Relaxed structures from a DFT study of Mg on Ga's site at the Ga core of the perfect 60° dislocation in GaAs (F-43m)

They can include metastable forms and reference structures, such as a clean host or a free molecule. Learned potentials proposed many of the starting structures, and made any amorphous part.

The defect in the dipole's cell (As288Ga287Mg, charge -1), relaxed in r2SCAN:
576
Lattice="18.9511 -19.7375 -0.8986 22.6495 19.7375 0.508 0 0 16.0337" pbc="T T T"
As 23.013 -3.712 0
Ga 18.338 -2.88 -0.008
Ga 25.318 -2.869 0.004
Ga 23.177 -6.174 0.135
As 16.101 -3.753 0.084
As 20.642 -16.859 0.216
Ga 23.022 -16.025 0.21
As 23.186 -13.559 0.238
As 25.603 -10.279 0.228
Ga 20.923 -9.455 0.223
As 20.87 -6.995 0.16
As 27.949 -6.931 0.2
Ga 16.267 -6.194 0.225
As 30.305 -3.461 0.175
Ga 16.103 -16.036 0.29
As 16.264 -13.581 0.339
Ga 25.551 -12.768 0.25
Ga 18.57 -12.743 0.274
As 18.618 -10.287 0.271
Ga 27.95 -9.444 0.264
Ga 30.291 -6.006 0.262
Ga 14.067 -9.479 0.394
As 14.011 -7.056 0.395
Ga 11.645 -3.016 0.42
As 11.14 -0.64 0.385
As 11.784 -10.287 0.521
Ga 32.814 -2.723 0.508
Ga 9.473 -6.367 0.627
As 7.16 -7.045 0.731
As 9.47 -3.984 0.749
As 40.436 -0.442 0.659
Ga 35.805 0.483 0.773
Ga 5.166 -2.855 0.881
As 33.278 -0.282 0.917
As 36.426 2.886 0.875
Ga 1.202 0.443 1.047
Ga 32.11 3.954 1.046
Ga 34.44 7.043 0.978
As 5.705 -0.439 1.077
Ga 8.132 0.331 1.07
As 8.821 2.743 1.139
As 29.906 3.07 1.125
As 32.136 6.349 1.082
As 11.315 6.001 1.246
Ga 27.559 7.088 1.241
Ga 29.812 10.284 1.171
Ga 11.359 3.45 1.262
As 25.319 6.178 1.344
Ga 13.653 6.921 1.321
As 13.657 9.441 1.269
As 27.518 9.507 1.26
Ga 16.003 10.266 1.344
Ga 25.329 13.59 1.345
Mg 30.619 0.639 1.359
Ga 25.474 3.725 1.399
As 18.409 6.149 1.401
Ga 20.717 6.978 1.397
As 20.671 9.441 1.374
Ga 22.976 10.278 1.351
As 23.026 12.737 1.384
As 16.065 12.752 1.351
Ga 18.424 13.553 1.397
As 25.499 16.043 1.426
As 14.447 -0.543 1.541
As 16.257 2.834 1.455
As 23.226 2.858 1.491
Ga 18.562 3.683 1.482
As 18.621 16.017 1.457
Ga 20.995 16.859 1.469
As 21.367 -0.441 1.733
As 28.338 -0.376 1.704
Ga 16.679 0.385 1.659
Ga 23.628 0.414 1.71
As 19.52 -3.717 2.019
Ga 21.796 -2.882 1.976
As 26.579 -3.689 2.052
Ga 14.933 -2.928 2.071
Ga 28.893 -2.761 2.082
Ga 19.533 -16.022 2.229
Ga 22.035 -12.737 2.243
As 22.086 -10.274 2.229
Ga 24.416 -9.461 2.222
As 17.419 -7.014 2.229
As 24.378 -6.991 2.156
Ga 19.697 -6.171 2.157
Ga 26.702 -6.153 2.181
As 17.199 -16.88 2.271
As 19.705 -13.565 2.268
As 29.118 -10.32 2.289
Ga 17.479 -9.461 2.281
As 31.476 -6.891 2.299
Ga 15.168 -12.734 2.36
As 15.195 -10.297 2.383
Ga 12.869 -6.262 2.417
Ga 33.855 -6.127 2.447
As 12.75 -3.849 2.403
Ga 10.635 -9.519 2.547
As 34.02 -3.646 2.483
As 10.612 -7.12 2.604
Ga 36.453 -2.869 2.568
As 37 -0.439 2.67
Ga 39.37 0.423 2.663
Ga 6.072 -6.205 2.76
Ga 8.458 -3.093 2.796
As 6.155 -3.773 2.861
Ga 35.417 3.778 2.911
As 33.129 3.063 3.042
As 35.527 6.206 2.965
As 9.046 -0.726 3.097
As 2.265 -0.412 3.052
Ga 4.645 0.437 3.08
As 5.202 2.864 3.111
Ga 7.652 3.62 3.138
Ga 28.807 3.88 3.143
Ga 30.983 7.117 3.098
As 7.758 6.112 3.161
As 28.712 6.298 3.209
Ga 10.139 6.89 3.23
As 30.961 9.521 3.152
As 12.669 2.705 3.304
As 14.88 6.12 3.349
As 24.114 9.452 3.346
Ga 12.488 10.319 3.252
Ga 26.393 10.309 3.283
As 26.422 12.746 3.334
Ga 13.147 0.234 3.423
Ga 32.355 0.738 3.36
As 26.632 2.891 3.394
Ga 14.992 3.634 3.416
As 21.888 6.156 3.405
Ga 17.21 6.963 3.392
Ga 24.17 7 3.352
As 17.18 9.441 3.359
Ga 19.51 10.262 3.379
As 19.569 12.728 3.401
Ga 21.899 13.563 3.398
Ga 24.427 16.892 3.446
As 19.775 2.857 3.51
Ga 22.054 3.697 3.479
As 22.092 16.023 3.467
Ga 27.109 0.456 3.637
As 17.904 -0.444 3.711
As 24.855 -0.426 3.738
Ga 20.168 0.409 3.699
As 23.015 -3.708 4.01
Ga 18.339 -2.878 4.001
Ga 25.319 -2.863 4.006
Ga 23.18 -6.17 4.143
As 16.103 -3.751 4.093
As 20.642 -16.858 4.226
Ga 23.022 -16.025 4.219
As 23.188 -13.558 4.247
As 25.608 -10.274 4.236
Ga 20.926 -9.451 4.232
As 20.873 -6.991 4.169
As 27.963 -6.919 4.206
Ga 16.269 -6.191 4.233
As 30.352 -3.423 4.155
Ga 16.126 -16.028 4.293
As 16.278 -13.576 4.347
Ga 25.553 -12.764 4.26
Ga 18.579 -12.737 4.282
As 18.623 -10.283 4.28
Ga 27.955 -9.435 4.274
Ga 30.307 -5.971 4.268
Ga 14.069 -9.473 4.402
As 14.013 -7.051 4.404
Ga 11.643 -3.016 4.428
As 11.138 -0.64 4.393
As 11.787 -10.275 4.53
Ga 32.932 -2.755 4.503
Ga 9.472 -6.368 4.636
As 7.159 -7.047 4.74
As 40.417 -0.431 4.681
Ga 36.075 0.438 4.729
As 9.469 -3.985 4.758
Ga 5.165 -2.855 4.891
As 33.786 -0.415 4.867
As 36.477 2.877 4.873
Ga 34.441 7.058 4.986
As 5.705 -0.438 5.087
Ga 8.132 0.332 5.079
Ga 1.19 0.444 5.062
As 8.821 2.744 5.148
Ga 32.117 4.021 5.05
As 32.126 6.402 5.091
As 29.886 3.159 5.162
Ga 27.573 7.066 5.237
Ga 29.812 10.281 5.179
Ga 30.488 0.811 5.318
Ga 11.359 3.451 5.27
As 11.315 6.002 5.255
As 25.323 6.178 5.349
Ga 13.653 6.922 5.329
As 13.657 9.443 5.278
As 27.522 9.491 5.266
Ga 25.473 3.727 5.382
As 18.409 6.15 5.409
Ga 20.717 6.979 5.404
As 20.67 9.442 5.383
Ga 16.003 10.271 5.354
Ga 22.976 10.278 5.358
As 23.026 12.737 5.393
As 16.06 12.758 5.364
Ga 18.42 13.557 5.409
Ga 25.328 13.592 5.354
As 25.498 16.045 5.435
As 14.447 -0.542 5.549
As 16.257 2.834 5.463
As 23.229 2.857 5.494
Ga 18.563 3.683 5.489
As 18.616 16.024 5.473
Ga 20.99 16.868 5.481
As 21.384 -0.437 5.74
As 28.373 -0.321 5.675
Ga 16.679 0.385 5.667
Ga 23.651 0.414 5.705
As 19.523 -3.714 6.028
As 26.617 -3.645 6.049
Ga 21.799 -2.879 5.983
Ga 14.933 -2.928 6.079
Ga 28.957 -2.726 6.067
Ga 19.538 -16.02 6.242
As 22.094 -10.265 6.237
Ga 24.425 -9.448 6.229
As 17.421 -7.012 6.238
As 24.394 -6.972 6.162
Ga 19.699 -6.169 6.165
Ga 26.722 -6.123 6.181
As 17.206 -16.878 6.283
As 19.71 -13.561 6.278
Ga 22.04 -12.731 6.253
As 29.118 -10.319 6.297
Ga 17.481 -9.459 6.289
As 31.475 -6.888 6.306
Ga 15.174 -12.731 6.364
As 15.198 -10.294 6.39
Ga 12.869 -6.261 6.426
As 12.75 -3.848 6.412
Ga 33.854 -6.133 6.473
As 34.021 -3.657 6.536
Ga 10.636 -9.516 6.558
As 10.612 -7.117 6.614
Ga 36.454 -2.864 6.593
Ga 39.386 0.421 6.726
Ga 32.524 0.67 6.705
Ga 6.071 -6.206 6.769
Ga 8.457 -3.094 6.804
As 37.032 -0.441 6.754
As 6.154 -3.774 6.87
Ga 35.432 3.779 6.889
As 33.153 3.048 6.988
As 35.535 6.207 6.961
As 9.044 -0.726 7.106
As 2.263 -0.411 7.064
Ga 4.643 0.438 7.09
As 5.202 2.865 7.12
Ga 7.651 3.62 7.147
Ga 30.984 7.128 7.118
Ga 28.767 3.897 7.175
As 7.759 6.112 7.169
As 28.713 6.311 7.237
Ga 10.139 6.89 7.238
As 30.96 9.529 7.168
As 12.669 2.706 7.312
Ga 12.487 10.322 7.26
Ga 26.395 10.305 7.285
As 26.422 12.743 7.34
Ga 13.145 0.235 7.431
As 26.602 2.916 7.411
Ga 14.992 3.635 7.425
As 14.881 6.121 7.357
As 21.888 6.157 7.412
Ga 17.21 6.964 7.4
Ga 24.171 6.998 7.357
As 17.18 9.442 7.367
As 24.115 9.451 7.354
Ga 19.51 10.263 7.388
As 19.569 12.73 7.41
Ga 21.898 13.565 7.407
As 19.776 2.857 7.517
Ga 22.054 3.698 7.482
As 22.091 16.025 7.476
Ga 24.426 16.894 7.455
Ga 27.13 0.508 7.629
As 17.907 -0.444 7.717
As 24.885 -0.418 7.743
Ga 20.172 0.409 7.702
As 23.026 -3.701 8.016
Ga 18.338 -2.879 8.009
Ga 25.335 -2.857 8.006
Ga 23.186 -6.164 8.149
As 16.102 -3.752 8.101
As 20.646 -16.857 8.239
Ga 23.024 -16.023 8.23
As 25.608 -10.273 8.244
Ga 20.928 -9.449 8.239
As 20.878 -6.988 8.177
As 27.96 -6.917 8.212
Ga 16.267 -6.193 8.241
As 30.335 -3.43 8.17
Ga 16.113 -16.036 8.296
As 23.189 -13.556 8.256
Ga 25.554 -12.763 8.268
Ga 18.576 -12.739 8.289
As 18.624 -10.283 8.287
Ga 27.954 -9.434 8.281
Ga 30.301 -5.98 8.274
As 16.272 -13.581 8.353
Ga 14.066 -9.479 8.409
As 14.011 -7.056 8.411
Ga 11.643 -3.015 8.437
As 11.137 -0.639 8.402
As 11.783 -10.288 8.536
Ga 32.861 -2.724 8.513
Ga 9.472 -6.366 8.645
As 40.446 -0.441 8.717
Ga 35.871 0.447 8.715
As 7.159 -7.044 8.751
As 9.469 -3.984 8.766
As 33.441 -0.293 8.753
Ga 5.164 -2.855 8.9
As 36.451 2.867 8.868
Ga 32.145 3.955 9.022
Ga 34.439 7.042 8.985
As 5.7 -0.438 9.098
Ga 8.129 0.331 9.088
Ga 1.206 0.444 9.085
As 32.131 6.35 9.086
As 8.82 2.743 9.157
As 29.901 3.127 9.168
Ga 29.811 10.286 9.193
Ga 11.358 3.45 9.279
As 11.315 6.001 9.263
Ga 13.653 6.922 9.338
Ga 27.563 7.081 9.252
As 13.657 9.443 9.286
As 27.519 9.502 9.278
Ga 25.455 3.734 9.412
As 18.409 6.15 9.418
As 25.318 6.183 9.362
Ga 20.717 6.979 9.412
As 20.67 9.442 9.392
Ga 16.004 10.265 9.367
Ga 22.976 10.278 9.366
As 23.024 12.737 9.401
As 16.065 12.75 9.379
Ga 18.423 13.554 9.422
Ga 25.327 13.592 9.36
As 25.496 16.045 9.444
As 16.258 2.834 9.47
As 23.218 2.857 9.506
Ga 18.564 3.683 9.497
As 18.62 16.018 9.492
Ga 20.994 16.861 9.496
As 14.448 -0.543 9.556
As 21.385 -0.439 9.742
As 28.281 -0.36 9.737
Ga 16.679 0.385 9.673
Ga 23.651 0.417 9.704
As 19.525 -3.714 10.034
Ga 21.802 -2.879 9.989
As 26.609 -3.654 10.061
Ga 14.932 -2.929 10.087
Ga 28.956 -2.766 10.104
Ga 30.255 0.918 10.071
Ga 19.528 -16.022 10.248
As 22.092 -10.267 10.246
Ga 24.423 -9.45 10.238
As 17.422 -7.012 10.245
As 24.39 -6.975 10.171
Ga 19.7 -6.169 10.172
Ga 26.718 -6.132 10.191
As 17.191 -16.884 10.288
As 19.706 -13.563 10.286
Ga 22.036 -12.733 10.26
As 29.118 -10.318 10.304
Ga 17.481 -9.459 10.296
As 31.474 -6.887 10.313
Ga 15.175 -12.73 10.371
As 15.197 -10.294 10.398
Ga 12.868 -6.263 10.433
As 12.749 -3.85 10.419
Ga 33.85 -6.119 10.472
As 34.004 -3.633 10.524
Ga 10.636 -9.521 10.563
As 10.612 -7.122 10.621
Ga 36.437 -2.859 10.597
As 36.932 -0.424 10.72
Ga 39.325 0.421 10.708
Ga 6.072 -6.205 10.779
Ga 8.459 -3.093 10.813
Ga 32.538 0.732 10.828
As 6.156 -3.774 10.878
Ga 35.455 3.786 10.893
As 33.166 3.083 11.012
As 35.534 6.211 10.971
As 9.048 -0.726 11.113
As 2.265 -0.413 11.086
Ga 4.645 0.438 11.106
As 5.201 2.865 11.131
Ga 30.996 7.108 11.114
Ga 7.651 3.621 11.157
Ga 28.764 3.914 11.181
As 7.759 6.113 11.178
As 28.712 6.322 11.243
Ga 10.139 6.891 11.246
As 30.964 9.513 11.17
As 12.67 2.705 11.32
Ga 12.488 10.321 11.268
Ga 26.39 10.313 11.295
As 26.422 12.748 11.348
Ga 13.148 0.234 11.439
As 26.603 2.913 11.426
Ga 14.993 3.634 11.432
As 14.881 6.12 11.365
As 21.886 6.155 11.421
Ga 17.211 6.962 11.41
Ga 24.167 6.999 11.372
As 17.181 9.44 11.38
As 24.113 9.451 11.363
Ga 19.51 10.262 11.399
As 19.569 12.729 11.424
Ga 21.898 13.563 11.419
As 19.773 2.855 11.526
Ga 22.051 3.697 11.499
As 22.09 16.023 11.493
Ga 24.425 16.891 11.467
As 17.906 -0.446 11.722
Ga 20.17 0.408 11.707
Ga 27.049 0.493 11.693
As 24.827 -0.433 11.767
As 23.019 -3.708 12.025
Ga 18.339 -2.88 12.016
Ga 25.326 -2.868 12.021
As 16.102 -3.753 12.109
As 20.632 -16.86 12.247
Ga 23.017 -16.026 12.238
Ga 20.925 -9.452 12.248
As 20.874 -6.991 12.185
As 27.955 -6.922 12.223
Ga 16.267 -6.193 12.249
Ga 23.182 -6.17 12.159
As 30.331 -3.444 12.193
Ga 16.112 -16.037 12.307
As 23.185 -13.559 12.264
Ga 25.551 -12.766 12.276
Ga 18.574 -12.741 12.297
As 18.621 -10.285 12.296
As 25.605 -10.276 12.253
Ga 27.952 -9.44 12.29
Ga 30.298 -5.995 12.286
As 16.27 -13.582 12.362
Ga 14.066 -9.479 12.417
As 14.011 -7.056 12.419
Ga 11.644 -3.017 12.445
As 11.14 -0.641 12.409
As 11.783 -10.286 12.545
Ga 32.856 -2.752 12.525
Ga 9.473 -6.369 12.653
As 40.383 -0.43 12.717
Ga 35.878 0.446 12.746
As 7.161 -7.051 12.757
As 9.47 -3.986 12.774
As 33.461 -0.326 12.797
Ga 5.169 -2.855 12.907
As 36.451 2.867 12.882
Ga 34.439 7.044 12.997
As 5.713 -0.44 13.105
Ga 8.138 0.332 13.096
Ga 1.17 0.443 13.089
Ga 32.141 3.968 13.05
As 32.129 6.358 13.102
As 8.824 2.744 13.164
As 29.893 3.154 13.182
Ga 29.815 10.276 13.198
Ga 11.361 3.451 13.286
As 11.316 6.001 13.271
Ga 13.654 6.922 13.345
Ga 27.556 7.089 13.26
As 13.658 9.443 13.293
As 27.517 9.507 13.282
Ga 25.467 3.728 13.443
As 18.409 6.147 13.426
As 25.317 6.179 13.372
Ga 20.717 6.976 13.423
As 20.671 9.438 13.4
Ga 16.001 10.274 13.373
Ga 22.976 10.276 13.376
As 23.028 12.734 13.409
As 16.057 12.765 13.385
Ga 18.417 13.563 13.43
Ga 25.329 13.591 13.37
As 16.256 2.833 13.479
As 23.221 2.859 13.518
Ga 18.562 3.681 13.507
As 18.602 16.031 13.501
As 25.502 16.042 13.451
Ga 20.978 16.867 13.504
As 14.449 -0.544 13.564
Ga 16.68 0.384 13.681
Ga 23.622 0.417 13.732
As 21.364 -0.442 13.755
As 28.265 -0.361 13.756
As 19.52 -3.717 14.043
Ga 21.796 -2.882 13.999
As 26.601 -3.656 14.075
Ga 14.933 -2.929 14.095
Ga 28.946 -2.769 14.122
Ga 30.224 0.945 14.074
Ga 24.421 -9.454 14.247
As 24.387 -6.978 14.18
Ga 19.697 -6.172 14.181
Ga 26.715 -6.135 14.203
As 17.179 -16.884 14.304
Ga 19.522 -16.024 14.26
As 19.701 -13.565 14.295
Ga 22.033 -12.735 14.27
As 22.089 -10.27 14.254
As 29.117 -10.322 14.313
Ga 17.479 -9.461 14.305
As 17.419 -7.014 14.253
As 31.471 -6.895 14.324
Ga 15.172 -12.732 14.38
As 15.195 -10.296 14.407
Ga 12.869 -6.263 14.442
As 12.75 -3.85 14.428
Ga 33.844 -6.118 14.487
Ga 10.638 -9.52 14.574
As 10.613 -7.121 14.63
As 33.985 -3.628 14.552
Ga 36.418 -2.857 14.614
Ga 39.297 0.424 14.738
Ga 6.072 -6.206 14.785
Ga 8.459 -3.094 14.821
As 36.878 -0.416 14.776
Ga 32.534 0.726 14.848
As 6.157 -3.775 14.886
Ga 35.448 3.786 14.904
As 33.161 3.079 15.035
As 35.531 6.211 14.981
As 9.049 -0.726 15.122
As 2.27 -0.415 15.072
Ga 4.648 0.437 15.103
As 5.202 2.864 15.135
Ga 30.994 7.109 15.136
Ga 7.652 3.62 15.163
Ga 28.785 3.94 15.236
As 7.758 6.111 15.185
As 28.704 6.341 15.247
As 30.966 9.515 15.182
As 12.67 2.705 15.329
Ga 10.139 6.888 15.254
Ga 12.487 10.315 15.276
Ga 26.391 10.311 15.306
Ga 13.149 0.234 15.448
As 26.629 2.894 15.439
Ga 14.992 3.634 15.441
As 14.881 6.12 15.373
As 21.887 6.155 15.431
Ga 17.21 6.962 15.417
Ga 24.168 7 15.382
As 17.181 9.439 15.383
As 24.113 9.452 15.372
Ga 19.511 10.26 15.403
As 19.571 12.726 15.424
As 26.423 12.747 15.357
Ga 21.9 13.561 15.422
As 19.772 2.856 15.536
Ga 22.051 3.697 15.51
As 22.095 16.02 15.488
Ga 24.429 16.889 15.47
As 17.901 -0.446 15.735
Ga 20.163 0.408 15.723
As 24.815 -0.434 15.772
Ga 27.056 0.45 15.756
